Relaxed structures from a DFT study of Ge on Ru's site at the basal ⟨a⟩ edge dislocation in Ru (P63/mmc)

They can include metastable forms and reference structures, such as a clean host or a free molecule. Learned potentials proposed many of the starting structures, and made any amorphous part.

The defect in the dipole's cell (GeRu743), relaxed in PBEsol with the first 500 atoms held:
744
Lattice="41.8698 0 0 0.0729 25.5336 2.3305 0 0 9.3219" pbc="T T T"
Ru 9.901 5.577 0.554
Ru 4.471 1.298 0.74
Ru 15.733 1.311 0.733
Ru 7.262 1.406 0.698
Ru 10.095 1.443 0.69
Ru 12.938 1.419 0.696
Ru 4.173 5.471 0.749
Ru 16.022 5.474 0.738
Ru 7.103 5.578 0.681
Ru 13.245 5.621 0.669
Ru 24.102 0.865 0.804
Ru 21.319 1.009 0.784
Ru 1.676 1.15 0.764
Ru 18.534 1.159 0.763
Ru 29.698 4.915 0.788
Ru 26.981 4.971 0.786
Ru 24.264 5.072 0.781
Ru 37.849 5.077 0.781
Ru 21.541 5.201 0.775
Ru 40.57 5.202 0.775
Ru 1.43 5.335 0.768
Ru 18.815 5.339 0.767
Ru 8.628 3.496 1.405
Ru 11.547 3.532 1.365
Ru 0.19 3.17 1.537
Ru 20.036 3.173 1.536
Ru 2.963 3.311 1.514
Ru 17.249 3.324 1.504
Ru 5.788 3.47 1.456
Ru 14.428 3.473 1.461
Ru 31.063 7.032 1.546
Ru 25.691 7.139 1.548
Ru 28.376 7.061 1.546
Ru 33.751 7.065 1.547
Ru 36.436 7.144 1.549
Ru 25.809 11.398 1.529
Ru 23.187 11.537 1.545
Ru 23.345 15.846 1.531
Ru 25.554 2.906 1.566
Ru 22.799 3.031 1.552
Ru 23.013 7.254 1.551
Ru 39.115 7.257 1.551
Ru 20.35 7.39 1.56
Ru 41.782 7.389 1.557
Ru 2.553 7.53 1.575
Ru 17.712 7.539 1.58
Ru 5.15 7.698 1.622
Ru 15.136 7.723 1.636
Ru 20.576 11.691 1.563
Ru 41.578 11.687 1.561
Ru 2.316 11.837 1.58
Ru 17.971 11.848 1.583
Ru 4.92 11.984 1.602
Ru 15.368 11.998 1.605
Ru 7.533 12.089 1.621
Ru 10.146 12.115 1.636
Ru 12.755 12.094 1.623
Ru 20.738 16.004 1.55
Ru 2.19 16.139 1.56
Ru 18.112 16.15 1.561
Ru 4.835 16.262 1.568
Ru 7.493 16.35 1.574
Ru 15.468 16.273 1.569
Ru 10.153 16.38 1.577
Ru 12.812 16.356 1.575
Ru 7.663 7.888 1.708
Ru 12.62 7.874 1.74
Ru 10.159 7.818 1.769
Ru 11.422 5.6 2.842
Ru 8.68 5.588 2.918
Ru 8.665 1.425 3.028
Ru 11.523 1.447 3.008
Ru 14.332 1.374 3.049
Ru 5.598 5.536 3.048
Ru 22.711 0.936 3.125
Ru 19.927 1.083 3.104
Ru 3.072 1.224 3.084
Ru 17.135 1.235 3.081
Ru 5.876 1.366 3.051
Ru 28.34 4.937 3.118
Ru 31.057 4.91 3.119
Ru 25.622 5.018 3.114
Ru 36.492 5.023 3.114
Ru 22.904 5.135 3.109
Ru 39.209 5.138 3.109
Ru 0.062 5.268 3.103
Ru 20.179 5.269 3.102
Ru 2.804 5.402 3.094
Ru 17.424 5.408 3.087
Ru 14.637 5.551 3.055
Ru 28.409 9.181 3.082
Ru 31.069 9.156 3.08
Ru 33.728 9.185 3.083
Ru 25.753 9.265 3.088
Ru 36.386 9.271 3.089
Ru 23.11 9.389 3.096
Ru 39.031 9.393 3.096
Ru 20.483 9.535 3.108
Ru 41.662 9.532 3.106
Ru 2.405 9.682 3.123
Ru 17.877 9.694 3.126
Ru 23.251 13.691 3.074
Ru 20.646 13.848 3.094
Ru 2.259 13.991 3.11
Ru 18.035 14.002 3.112
Ru 4.883 14.128 3.126
Ru 15.413 14.139 3.127
Ru 7.516 14.218 3.138
Ru 12.781 14.225 3.141
Ru 10.149 14.255 3.145
Ru 23.505 17.998 3.076
Ru 20.871 18.149 3.099
Ru 18.208 18.285 3.106
Ru 4.784 18.389 3.108
Ru 15.529 18.399 3.109
Ru 7.47 18.469 3.11
Ru 10.157 18.503 3.111
Ru 12.845 18.476 3.11
Ru 21.185 22.365 3.122
Ru 18.419 22.509 3.104
Ru 4.67 22.621 3.091
Ru 15.664 22.633 3.09
Ru 7.418 22.709 3.08
Ru 10.166 22.745 3.076
Ru 12.916 22.717 3.08
Ru 4.992 9.849 3.151
Ru 15.295 9.866 3.158
Ru 7.577 9.971 3.202
Ru 10.145 9.992 3.228
Ru 12.716 9.982 3.209
Ru 10.095 3.496 3.707
Ru 12.965 3.523 3.729
Ru 4.374 3.387 3.818
Ru 15.847 3.402 3.819
Ru 7.219 3.535 3.766
Ru 6.004 24.78 3.836
Ru 14.339 24.794 3.835
Ru 8.776 24.852 3.818
Ru 11.563 24.857 3.816
Ru 26.929 2.857 3.902
Ru 24.178 2.965 3.89
Ru 21.42 3.101 3.875
Ru 40.679 3.101 3.876
Ru 1.574 3.241 3.858
Ru 18.645 3.248 3.851
Ru 29.719 7.038 3.877
Ru 32.407 7.041 3.877
Ru 27.032 7.095 3.877
Ru 35.094 7.098 3.878
Ru 24.351 7.192 3.88
Ru 37.776 7.198 3.88
Ru 21.679 7.32 3.885
Ru 40.451 7.322 3.884
Ru 1.236 7.458 3.894
Ru 19.028 7.463 3.896
Ru 3.858 7.61 3.922
Ru 16.419 7.627 3.931
Ru 27.124 11.348 3.852
Ru 24.496 11.463 3.868
Ru 21.881 11.614 3.884
Ru 1.012 11.762 3.901
Ru 19.273 11.769 3.903
Ru 3.618 11.914 3.922
Ru 16.671 11.926 3.925
Ru 6.225 12.043 3.942
Ru 14.065 12.057 3.946
Ru 22.046 15.927 3.871
Ru 19.427 16.079 3.886
Ru 3.511 16.205 3.895
Ru 16.792 16.215 3.895
Ru 6.163 16.311 3.901
Ru 14.141 16.321 3.902
Ru 8.823 16.374 3.906
Ru 11.482 16.376 3.906
Ru 22.414 20.2 3.89
Ru 19.677 20.339 3.882
Ru 3.369 20.455 3.876
Ru 16.955 20.466 3.876
Ru 6.086 20.557 3.871
Ru 8.803 20.618 3.868
Ru 11.521 20.618 3.868
Ru 14.239 20.567 3.871
Ru 22.684 24.381 3.895
Ru 19.899 24.53 3.872
Ru 3.228 24.663 3.855
Ru 17.116 24.674 3.852
Ru 6.408 7.809 3.983
Ru 13.884 7.835 4.021
Ru 8.841 12.116 3.961
Ru 11.449 12.112 3.962
Ru 8.9 7.882 4.086
Ru 11.399 7.853 4.086
Ru 10.269 5.571 5.209
Ru 13.051 5.58 5.301
Ru 21.319 1.009 5.445
Ru 1.677 1.151 5.426
Ru 18.533 1.158 5.423
Ru 4.471 1.296 5.399
Ru 15.732 1.314 5.398
Ru 7.263 1.408 5.362
Ru 10.099 1.441 5.35
Ru 12.938 1.415 5.354
Ru 29.699 4.918 5.45
Ru 26.981 4.971 5.446
Ru 24.264 5.072 5.442
Ru 37.85 5.078 5.442
Ru 21.542 5.2 5.436
Ru 40.57 5.203 5.437
Ru 1.424 5.335 5.429
Ru 18.805 5.34 5.428
Ru 4.2 5.466 5.408
Ru 16.055 5.485 5.403
Ru 6.974 5.611 5.356
Ru 27.08 9.217 5.416
Ru 29.738 9.161 5.411
Ru 32.398 9.161 5.412
Ru 35.058 9.222 5.416
Ru 24.429 9.324 5.422
Ru 37.711 9.328 5.423
Ru 21.794 9.461 5.431
Ru 40.349 9.462 5.431
Ru 1.101 9.605 5.444
Ru 19.177 9.613 5.447
Ru 24.552 13.614 5.393
Ru 21.949 13.77 5.415
Ru 0.951 13.918 5.433
Ru 19.341 13.926 5.434
Ru 3.57 14.062 5.449
Ru 22.193 18.076 5.422
Ru 19.542 18.219 5.433
Ru 3.444 18.335 5.437
Ru 16.87 18.346 5.438
Ru 6.126 18.435 5.439
Ru 14.188 18.442 5.44
Ru 8.813 18.493 5.441
Ru 11.502 18.498 5.441
Ru 19.799 22.439 5.442
Ru 3.295 22.563 5.428
Ru 17.041 22.574 5.428
Ru 6.044 22.671 5.416
Ru 8.793 22.734 5.408
Ru 11.54 22.739 5.406
Ru 14.29 22.681 5.415
Ru 24.102 0.865 5.465
Ru 3.703 9.761 5.466
Ru 16.585 9.782 5.469
Ru 6.28 9.925 5.505
Ru 14.003 9.938 5.516
Ru 16.725 14.076 5.45
Ru 6.198 14.183 5.463
Ru 8.833 14.246 5.474
Ru 14.098 14.19 5.466
Ru 11.465 14.251 5.474
Ru 22.573 22.291 5.466
Ru 8.864 9.995 5.552
Ru 11.425 9.997 5.553
Ru 8.654 3.524 6.037
Ru 5.778 3.46 6.131
Ru 11.563 3.492 6.06
Ru 14.411 3.491 6.104
Ru 10.173 24.868 6.145
Ru 25.555 2.905 6.227
Ru 22.8 3.03 6.213
Ru 0.189 3.17 6.199
Ru 20.034 3.174 6.195
Ru 2.968 3.313 6.171
Ru 17.253 3.323 6.17
Ru 31.063 7.032 6.207
Ru 25.691 7.139 6.209
Ru 28.375 7.061 6.207
Ru 33.75 7.065 6.208
Ru 36.436 7.144 6.209
Ru 23.013 7.254 6.212
Ru 39.115 7.258 6.212
Ru 20.35 7.39 6.219
Ru 41.782 7.389 6.219
Ru 2.556 7.528 6.234
Ru 17.717 7.541 6.242
Ru 25.809 11.4 6.19
Ru 23.187 11.538 6.206
Ru 20.576 11.691 6.224
Ru 41.578 11.687 6.222
Ru 2.316 11.837 6.241
Ru 17.971 11.849 6.244
Ru 23.345 15.846 6.192
Ru 20.739 16.005 6.21
Ru 2.19 16.139 6.221
Ru 18.112 16.15 6.222
Ru 4.835 16.262 6.229
Ru 7.493 16.349 6.235
Ru 15.468 16.273 6.23
Ru 10.152 16.38 6.238
Ru 12.812 16.356 6.235
Ru 21.04 20.27 6.215
Ru 18.316 20.404 6.209
Ru 4.727 20.509 6.204
Ru 15.597 20.52 6.204
Ru 7.445 20.594 6.2
Ru 10.162 20.626 6.198
Ru 12.879 20.6 6.2
Ru 24.083 24.305 6.236
Ru 21.291 24.456 6.213
Ru 1.84 24.595 6.194
Ru 18.507 24.604 6.193
Ru 4.617 24.726 6.174
Ru 15.727 24.736 6.174
Ru 7.388 24.823 6.159
Ru 12.949 24.831 6.153
Ru 5.148 7.696 6.282
Ru 15.139 7.734 6.302
Ru 4.92 11.984 6.263
Ru 15.369 11.998 6.266
Ru 7.533 12.088 6.28
Ru 10.145 12.115 6.297
Ru 12.755 12.094 6.286
Ru 10.139 7.82 6.431
Ru 7.669 7.877 6.381
Ru 12.633 7.89 6.387
Ru 8.727 5.606 7.514
Ru 11.46 5.591 7.553
Ru 3.073 1.223 7.745
Ru 17.135 1.237 7.741
Ru 5.872 1.363 7.715
Ru 8.673 1.441 7.674
Ru 11.529 1.432 7.689
Ru 14.325 1.382 7.705
Ru 5.578 5.539 7.727
Ru 14.614 5.551 7.693
Ru 28.409 9.181 7.743
Ru 31.068 9.156 7.74
Ru 33.728 9.184 7.744
Ru 25.753 9.266 7.749
Ru 23.251 13.691 7.735
Ru 23.509 18.001 7.739
Ru 7.418 22.709 7.742
Ru 10.167 22.744 7.737
Ru 12.915 22.716 7.74
Ru 22.712 0.935 7.785
Ru 19.926 1.083 7.765
Ru 28.34 4.937 7.779
Ru 31.057 4.91 7.78
Ru 25.622 5.018 7.775
Ru 36.492 5.023 7.775
Ru 22.904 5.135 7.77
Ru 39.209 5.138 7.77
Ru 0.06 5.268 7.764
Ru 20.178 5.269 7.763
Ru 2.807 5.401 7.752
Ru 17.427 5.41 7.752
Ru 36.386 9.271 7.75
Ru 23.109 9.389 7.757
Ru 39.031 9.393 7.757
Ru 20.483 9.535 7.768
Ru 41.662 9.532 7.768
Ru 2.405 9.682 7.783
Ru 17.878 9.694 7.788
Ru 4.992 9.846 7.812
Ru 15.296 9.871 7.82
Ru 20.646 13.849 7.755
Ru 2.259 13.991 7.771
Ru 18.035 14.002 7.772
Ru 4.883 14.127 7.786
Ru 15.413 14.14 7.789
Ru 7.516 14.219 7.8
Ru 12.781 14.225 7.801
Ru 10.149 14.255 7.806
Ru 20.871 18.149 7.758
Ru 18.207 18.285 7.767
Ru 4.785 18.389 7.769
Ru 15.53 18.399 7.77
Ru 7.469 18.47 7.771
Ru 10.158 18.503 7.772
Ru 12.845 18.476 7.771
Ru 21.182 22.366 7.782
Ru 18.419 22.508 7.765
Ru 4.671 22.622 7.751
Ru 15.664 22.633 7.752
Ru 7.572 9.978 7.861
Ru 10.147 9.992 7.889
Ru 12.711 9.979 7.872
Ru 7.233 3.523 8.403
Ru 10.09 3.501 8.373
Ru 12.978 3.547 8.415
Ru 21.419 3.101 8.536
Ru 40.678 3.101 8.538
Ru 1.576 3.241 8.517
Ru 18.647 3.249 8.515
Ru 4.365 3.387 8.488
Ru 15.836 3.402 8.469
Ru 29.719 7.039 8.538
Ru 32.407 7.04 8.538
Ru 27.032 7.094 8.539
Ru 35.094 7.1 8.539
Ru 24.351 7.193 8.541
Ru 37.776 7.197 8.541
Ru 21.679 7.32 8.545
Ru 40.451 7.322 8.545
Ru 27.124 11.346 8.514
Ru 24.496 11.464 8.529
Ru 21.881 11.613 8.545
Ru 22.045 15.927 8.533
Ru 19.428 16.078 8.547
Ru 19.678 20.338 8.543
Ru 3.37 20.455 8.537
Ru 16.956 20.466 8.537
Ru 6.086 20.557 8.532
Ru 8.803 20.615 8.529
Ru 11.521 20.622 8.529
Ru 14.238 20.566 8.532
Ru 19.899 24.531 8.533
Ru 3.229 24.663 8.515
Ru 17.116 24.675 8.513
Ru 6.003 24.781 8.498
Ru 8.778 24.85 8.479
Ru 14.338 24.793 8.495
Ru 11.565 24.858 8.479
Ru 26.929 2.857 8.563
Ru 24.178 2.964 8.551
Ru 1.237 7.458 8.554
Ru 19.03 7.463 8.559
Ru 3.858 7.607 8.583
Ru 16.42 7.631 8.595
Ru 1.012 11.762 8.562
Ru 19.273 11.769 8.564
Ru 3.618 11.912 8.583
Ru 16.671 11.928 8.587
Ru 6.224 12.047 8.604
Ru 8.841 12.112 8.62
Ru 11.449 12.118 8.625
Ru 14.064 12.053 8.607
Ru 3.511 16.204 8.556
Ru 16.792 16.216 8.557
Ru 6.163 16.312 8.562
Ru 14.141 16.32 8.564
Ru 8.823 16.373 8.567
Ru 11.483 16.377 8.567
Ru 22.405 20.2 8.551
Ru 22.684 24.38 8.554
Ru 6.411 7.811 8.66
Ru 13.888 7.837 8.66
Ru 8.905 7.877 8.739
Ru 11.405 7.865 8.753
Ru 27.08 9.218 10.076
Ru 29.738 9.159 10.072
Ru 32.398 9.162 10.073
Ru 35.058 9.221 10.077
Ru 24.429 9.323 10.083
Ru 37.71 9.328 10.084
Ru 21.794 9.461 10.093
Ru 40.349 9.461 10.092
Ru 1.102 9.605 10.105
Ru 19.177 9.613 10.107
Ru 3.701 9.763 10.126
Ru 16.581 9.779 10.133
Ru 24.551 13.611 10.053
Ru 21.949 13.771 10.076
Ru 0.951 13.918 10.094
Ru 19.341 13.926 10.095
Ru 3.57 14.063 10.11
Ru 16.725 14.075 10.112
Ru 6.198 14.181 10.124
Ru 8.833 14.248 10.134
Ru 11.465 14.249 10.136
Ru 14.098 14.192 10.126
Ru 22.192 18.076 10.081
Ru 19.542 18.219 10.095
Ru 3.444 18.335 10.098
Ru 16.87 18.346 10.099
Ru 6.126 18.434 10.101
Ru 14.188 18.444 10.101
Ru 8.813 18.495 10.102
Ru 11.502 18.497 10.102
Ru 22.571 22.291 10.124
Ru 19.8 22.439 10.104
Ru 3.295 22.563 10.089
Ru 17.041 22.575 10.089
Ru 6.044 22.671 10.077
Ru 8.793 22.735 10.068
Ru 11.541 22.739 10.069
Ru 14.289 22.68 10.076
Ru 6.283 9.923 10.167
Ru 14.004 9.938 10.177
Ru 8.863 10.001 10.21
Ru 11.424 9.991 10.218
Ru 4.617 24.724 10.837
Ru 15.725 24.739 10.833
Ru 7.392 24.823 10.816
Ru 12.953 24.833 10.817
Ru 10.167 24.869 10.807
Ru 21.041 20.27 10.877
Ru 18.316 20.404 10.87
Ru 4.728 20.509 10.865
Ru 15.597 20.52 10.865
Ru 7.445 20.593 10.861
Ru 10.162 20.626 10.859
Ru 12.88 20.6 10.861
Ru 24.082 24.303 10.898
Ru 21.292 24.456 10.874
Ru 1.84 24.595 10.855
Ru 18.506 24.604 10.854
Ru 29.642 0.688 0.84
Ru 32.432 0.678 0.841
Ru 35.206 0.739 0.822
Ru 26.872 0.754 0.822
Ru 37.984 0.864 0.803
Ru 40.764 1.006 0.784
Ru 32.417 4.92 0.789
Ru 35.133 4.976 0.786
Ru 31.092 15.551 1.43
Ru 28.442 11.315 1.517
Ru 31.075 11.285 1.511
Ru 33.706 11.316 1.517
Ru 36.339 11.402 1.529
Ru 38.964 11.534 1.544
Ru 28.521 15.562 1.454
Ru 33.661 15.585 1.456
Ru 25.933 15.674 1.504
Ru 36.249 15.659 1.492
Ru 38.831 15.838 1.529
Ru 41.436 15.996 1.549
Ru 28.3 2.825 1.577
Ru 31.05 2.794 1.581
Ru 33.798 2.813 1.577
Ru 36.544 2.907 1.567
Ru 39.297 3.03 1.553
Ru 28.612 17.648 2.94
Ru 31.123 17.734 2.884
Ru 33.622 17.749 2.93
Ru 28.471 13.444 3.035
Ru 31.087 13.427 3.022
Ru 33.694 13.453 3.034
Ru 26.098 17.82 3.029
Ru 36.135 17.779 3.013
Ru 25.487 0.807 3.143
Ru 36.591 0.79 3.145
Ru 39.372 0.931 3.125
Ru 0.284 1.077 3.106
Ru 33.774 4.942 3.116
Ru 25.856 13.543 3.053
Ru 36.306 13.542 3.053
Ru 38.913 13.682 3.071
Ru 41.518 13.841 3.092
Ru 38.695 17.986 3.074
Ru 41.321 18.142 3.097
Ru 2.108 18.275 3.105
Ru 23.956 22.218 3.146
Ru 38.239 22.215 3.145
Ru 41.028 22.359 3.121
Ru 1.916 22.499 3.104
Ru 28.262 0.71 3.164
Ru 31.038 0.664 3.173
Ru 33.822 0.7 3.16
Ru 26.771 22.062 3.205
Ru 35.435 22.067 3.193
Ru 29.608 22.049 3.256
Ru 32.486 22.032 3.287
Ru 29.759 11.287 3.844
Ru 32.391 11.292 3.842
Ru 29.808 15.537 3.767
Ru 27.227 15.606 3.809
Ru 32.374 15.565 3.755
Ru 34.953 15.613 3.798
Ru 37.54 15.744 3.844
Ru 29.678 2.799 3.91
Ru 32.424 2.799 3.909
Ru 35.17 2.858 3.902
Ru 37.918 2.963 3.89
Ru 35.023 11.353 3.852
Ru 37.653 11.463 3.867
Ru 40.273 11.61 3.883
Ru 24.643 15.761 3.85
Ru 40.132 15.918 3.871
Ru 0.879 16.069 3.886
Ru 37.08 20.033 3.917
Ru 25.148 20.055 3.913
Ru 39.783 20.194 3.884
Ru 0.651 20.33 3.882
Ru 25.473 24.232 3.92
Ru 36.741 24.23 3.924
Ru 39.534 24.376 3.892
Ru 0.447 24.523 3.873
Ru 28.078 19.961 3.994
Ge 34.115 19.979 4.017
Ru 28.256 24.132 3.961
Ru 31.083 24.102 3.97
Ru 33.932 24.097 3.963
Ru 30.783 19.933 4.133
Ru 29.847 17.661 5.239
Ru 32.344 17.666 5.243
Ru 32.386 13.427 5.35
Ru 27.355 17.711 5.315
Ru 34.855 17.709 5.308
Ru 40.763 1.005 5.445
Ru 32.417 4.915 5.449
Ru 35.132 4.973 5.447
Ru 29.779 13.425 5.357
Ru 27.16 13.481 5.373
Ru 35.003 13.487 5.37
Ru 37.61 13.612 5.392
Ru 40.214 13.763 5.414
Ru 24.809 17.915 5.391
Ru 37.397 17.901 5.387
Ru 39.998 18.068 5.421
Ru 0.775 18.21 5.432
Ru 0.537 22.431 5.443
Ru 29.646 0.686 5.498
Ru 32.434 0.678 5.5
Ru 35.207 0.739 5.482
Ru 26.872 0.751 5.482
Ru 37.982 0.86 5.464
Ru 25.359 22.14 5.496
Ru 36.836 22.129 5.498
Ru 39.636 22.286 5.464
Ru 28.208 22.018 5.58
Ru 31.078 22.03 5.602
Ru 33.941 21.989 5.565
Ru 28.513 15.55 6.12
Ru 31.093 15.556 6.088
Ru 33.657 15.558 6.102
Ru 28.3 2.825 6.236
Ru 31.05 2.791 6.241
Ru 33.798 2.821 6.239
Ru 36.544 2.905 6.227
Ru 39.297 3.03 6.213
Ru 28.442 11.314 6.177
Ru 31.075 11.283 6.172
Ru 33.706 11.316 6.177
Ru 36.339 11.399 6.189
Ru 38.964 11.536 6.205
Ru 25.933 15.677 6.164
Ru 36.241 15.681 6.153
Ru 38.829 15.839 6.192
Ru 41.436 15.997 6.209
Ru 23.785 20.129 6.23
Ru 38.408 20.123 6.229
Ru 41.159 20.262 6.214
Ru 2.01 20.395 6.209
Ru 38.133 24.293 6.236
Ru 40.925 24.449 6.214
Ru 26.56 19.99 6.262
Ru 35.664 19.958 6.283
Ru 29.675 24.089 6.305
Ru 32.527 24.104 6.29
Ru 26.87 24.17 6.269
Ru 35.327 24.151 6.271
Ru 29.663 19.933 6.482
Ru 32.338 19.912 6.485
Ru 33.594 17.648 7.586
Ru 28.615 17.655 7.596
Ru 31.091 17.72 7.554
Ru 28.469 13.442 7.698
Ru 31.082 13.424 7.682
Ru 33.69 13.448 7.691
Ru 25.855 13.542 7.714
Ru 36.307 13.539 7.709
Ru 38.912 13.685 7.733
Ru 26.096 17.823 7.69
Ru 36.105 17.793 7.69
Ru 38.685 17.991 7.734
Ru 28.256 0.714 7.82
Ru 31.04 0.673 7.833
Ru 33.82 0.704 7.825
Ru 25.487 0.805 7.805
Ru 36.593 0.8 7.801
Ru 39.373 0.933 7.785
Ru 0.284 1.077 7.767
Ru 33.774 4.939 7.779
Ru 41.518 13.841 7.753
Ru 41.318 18.142 7.758
Ru 2.108 18.275 7.766
Ru 23.96 22.216 7.811
Ru 38.241 22.211 7.808
Ru 41.023 22.359 7.781
Ru 1.917 22.499 7.766
Ru 29.631 22.02 7.947
Ru 32.538 22.047 7.922
Ru 35.382 22.025 7.869
Ru 26.768 22.071 7.853
Ru 29.805 15.538 8.427
Ru 32.37 15.547 8.429
Ru 29.759 11.29 8.504
Ru 32.39 11.289 8.505
Ru 35.023 11.354 8.514
Ru 37.653 11.464 8.527
Ru 40.273 11.61 8.544
Ru 27.222 15.6 8.471
Ru 34.95 15.596 8.46
Ru 24.644 15.764 8.51
Ru 37.536 15.752 8.503
Ru 40.13 15.919 8.531
Ru 0.878 16.07 8.547
Ru 39.789 20.193 8.549
Ru 0.649 20.33 8.542
Ru 0.446 24.523 8.534
Ru 29.675 2.801 8.57
Ru 32.424 2.799 8.572
Ru 35.172 2.858 8.565
Ru 37.92 2.966 8.551
Ru 27.946 19.921 8.644
Ru 25.178 20.063 8.577
Ru 37.017 20.054 8.574
Ru 28.261 24.13 8.618
Ru 31.094 24.1 8.628
Ru 33.938 24.115 8.628
Ru 25.474 24.234 8.584
Ru 36.727 24.214 8.58
Ru 39.534 24.374 8.555
Ru 33.954 19.949 8.712
Ru 31.221 19.977 8.793
Ru 29.848 17.655 9.896
Ru 32.363 17.706 9.9
Ru 34.853 17.689 9.947
Ru 29.78 13.42 10.018
Ru 32.39 13.433 10.018
Ru 27.161 13.486 10.036
Ru 34.999 13.489 10.035
Ru 27.354 17.712 9.989
Ru 37.392 17.902 10.037
Ru 37.611 13.608 10.05
Ru 40.215 13.764 10.074
Ru 24.809 17.913 10.052
Ru 39.996 18.07 10.081
Ru 0.774 18.21 10.093
Ru 39.633 22.285 10.125
Ru 0.537 22.431 10.103
Ru 28.202 22.006 10.217
Ru 25.365 22.14 10.166
Ru 36.831 22.129 10.161
Ru 33.956 22.013 10.261
Ru 31.059 22.061 10.27
Ru 35.639 19.945 10.897
Ru 26.584 19.994 10.943
Ru 23.782 20.127 10.889
Ru 38.403 20.122 10.888
Ru 41.16 20.263 10.876
Ru 2.009 20.395 10.87
Ru 26.874 24.168 10.931
Ru 35.333 24.164 10.927
Ru 38.133 24.3 10.895
Ru 40.926 24.45 10.875
Ru 29.658 24.122 10.954
Ru 32.521 24.097 10.964
Ru 32.332 19.949 11.129
Ru 29.622 19.957 11.067
